Relaxed structures: F-43m BeSe(110) on P4/nmm SnO(001)

3 cells of BeSe(110) on 4 of SnO(001), with [001] along [110]; the film is strained by +4.2% and −1.8% in the plane and −0.9% along its normal. The learned potential PET-MAD placed the film on the substrate, for up to three pairs of terminations. DFT then relaxed up to 6 Å on each side of the interface, with the rest of the substrate held and the rest of the film rigid, and the same atoms of each slab alone.

The interface (30 Be, 40 O, 30 Se and 40 Sn atoms), relaxed in r2SCAN+rVV10:
140
Lattice="3.7972 3.7972 0 -7.5945 7.5945 0 0 0 56" pbc="T T F"
Sn -0.005 1.901 7.215
Sn -3.802 5.698 7.215
Sn -0.005 5.698 7.215
Sn -3.802 9.496 7.215
O 1.893 1.902 8.378
O -0.006 3.801 8.377
O 3.792 3.801 8.377
O -1.905 5.699 8.378
O 1.892 5.699 8.378
O -3.803 7.598 8.377
O -0.006 7.598 8.377
O -1.905 9.496 8.378
Sn -1.903 3.801 9.53
Sn 1.894 3.801 9.53
Sn -5.7 7.598 9.53
Sn -1.903 7.598 9.53
Sn 0 1.899 12.121
Sn -3.797 5.696 12.121
Sn 0 5.696 12.121
Sn -3.797 9.493 12.121
O 0 0 13.273
O -1.899 1.899 13.273
O 1.899 1.899 13.273
O -3.797 3.797 13.273
O 0 3.797 13.273
O -5.696 5.696 13.273
O -1.899 5.696 13.273
O -3.797 7.594 13.273
Sn -1.899 3.797 14.425
Sn 1.899 3.797 14.425
Sn -5.696 7.594 14.425
Sn -1.899 7.594 14.425
Sn 0 1.899 16.892
Sn -3.797 5.696 16.892
Sn 0 5.696 16.892
Sn -3.797 9.493 16.892
O 0 0 18.044
O -1.899 1.899 18.044
O 1.899 1.899 18.044
O -3.797 3.797 18.044
O 0 3.797 18.044
O -5.696 5.696 18.044
O -1.899 5.696 18.044
O -3.797 7.594 18.044
Sn -1.899 3.797 19.195
Sn 1.899 3.797 19.195
Sn -5.696 7.594 19.195
Sn -1.899 7.594 19.195
Sn 0 1.899 21.662
Sn -3.797 5.696 21.662
Sn 0 5.696 21.662
Sn -3.797 9.493 21.662
O 0 0 22.814
O -1.899 1.899 22.814
O 1.899 1.899 22.814
O -3.797 3.797 22.814
O 0 3.797 22.814
O -5.696 5.696 22.814
O -1.899 5.696 22.814
O -3.797 7.594 22.814
Sn -1.899 3.797 23.966
Sn 1.899 3.797 23.966
Sn -5.696 7.594 23.966
Sn -1.899 7.594 23.966
Sn -3.818 9.475 26.444
Sn -0.006 1.921 26.485
Sn -3.774 5.689 26.478
Sn 0.005 5.697 26.519
O 1.89 1.889 27.634
O -3.788 3.809 27.646
O 3.785 3.786 27.568
O -3.807 7.586 27.627
O -1.909 9.48 27.562
O -1.887 1.907 27.652
O 0.013 3.807 27.687
O -1.889 5.708 27.681
Sn -1.901 3.799 28.83
Sn 1.936 3.787 28.788
Sn -5.721 7.565 28.756
Sn -1.909 7.631 28.781
Se 0.268 3.49 32.407
Se -2.267 6.021 32.407
Se -4.767 8.583 32.411
Be 2.294 2.999 32.917
Be -0.255 5.501 32.932
Be -2.758 8.047 32.918
Be -0.633 2.598 34.239
Be -3.159 5.123 34.239
Be -5.684 7.666 34.23
Se -0.306 0.388 34.284
Se -2.849 2.907 34.285
Se -5.368 5.449 34.284
Be 2.53 3.223 36.103
Se 0.306 3.531 36.089
Be -0.005 5.752 36.108
Se -2.226 6.062 36.089
Be -2.534 8.286 36.104
Se -4.756 8.595 36.088
Se -0.321 0.373 37.895
Be -0.633 2.592 37.895
Se -2.852 2.905 37.895
Be -3.164 5.123 37.895
Se -5.384 5.436 37.895
Be -5.696 7.655 37.895
Be 2.531 3.225 39.702
Se 0.312 3.538 39.702
Be 0 5.756 39.702
Se -2.219 6.069 39.702
Be -2.531 8.288 39.702
Se -4.751 8.601 39.702
Se -0.321 0.373 41.509
Be -0.633 2.592 41.509
Se -2.852 2.905 41.509
Be -3.164 5.123 41.509
Se -5.384 5.436 41.509
Be -5.696 7.655 41.509
Be 2.531 3.225 43.316
Se 0.312 3.538 43.316
Be 0 5.756 43.316
Se -2.219 6.069 43.316
Be -2.531 8.288 43.316
Se -4.751 8.601 43.316
Se -0.326 0.367 45.115
Be -0.638 2.587 45.1
Se -2.858 2.899 45.115
Be -3.169 5.119 45.1
Se -5.389 5.431 45.115
Be -5.701 7.65 45.1
Se 0.319 3.544 46.915
Se -2.212 6.075 46.915
Se -4.744 8.607 46.915
Be 2.537 3.23 46.965
Be 0.005 5.761 46.965
Be -2.526 8.293 46.965
Be -0.897 2.327 48.253
Be -3.428 4.858 48.253
Be -5.96 7.389 48.253
Se 3.433 4.125 48.8
Se 0.902 6.656 48.8
Se -1.63 9.188 48.8

The strained slab of F-43m BeSe(110) alone (30 Be and 30 Se atoms), relaxed in r2SCAN+rVV10:
60
Lattice="3.7972 3.7972 0 -7.5945 7.5945 0 0 0 30.24" pbc="T T F"
Se 0.261 3.489 6.924
Se -2.269 6.021 6.925
Se -4.801 8.553 6.926
Be 2.262 2.958 7.474
Be -0.269 5.489 7.474
Be -2.801 8.021 7.472
Se -0.32 0.378 8.811
Be -0.635 2.595 8.761
Se -2.852 2.909 8.81
Be -3.166 5.126 8.76
Se -5.383 5.44 8.81
Be -5.698 7.657 8.761
Be 2.522 3.221 10.627
Se 0.302 3.532 10.609
Be -0.01 5.752 10.627
Se -2.23 6.063 10.609
Be -2.541 8.283 10.627
Se -4.761 8.595 10.609
Se -0.325 0.373 12.41
Be -0.637 2.592 12.41
Se -2.857 2.905 12.41
Be -3.169 5.123 12.41
Se -5.388 5.436 12.41
Be -5.7 7.655 12.41
Be 2.527 3.225 14.217
Se 0.308 3.538 14.217
Be -0.004 5.756 14.217
Se -2.224 6.069 14.217
Be -2.536 8.288 14.217
Se -4.755 8.601 14.217
Se -0.325 0.373 16.024
Be -0.637 2.592 16.024
Se -2.857 2.905 16.024
Be -3.169 5.123 16.024
Se -5.388 5.436 16.024
Be -5.7 7.655 16.024
Be 2.527 3.225 17.831
Se 0.308 3.538 17.831
Be -0.004 5.756 17.831
Se -2.224 6.069 17.831
Be -2.536 8.288 17.831
Se -4.755 8.601 17.831
Se -0.331 0.368 19.63
Be -0.642 2.588 19.615
Se -2.862 2.899 19.63
Be -3.174 5.119 19.615
Se -5.394 5.431 19.63
Be -5.705 7.651 19.615
Se 0.315 3.544 21.431
Se -2.217 6.076 21.431
Se -4.748 8.607 21.431
Be 2.532 3.23 21.48
Be 0.001 5.761 21.48
Be -2.531 8.293 21.48
Be -0.901 2.327 22.769
Be -3.432 4.858 22.769
Be -5.964 7.39 22.769
Se 3.429 4.125 23.316
Se 0.897 6.656 23.316
Se -1.634 9.188 23.316
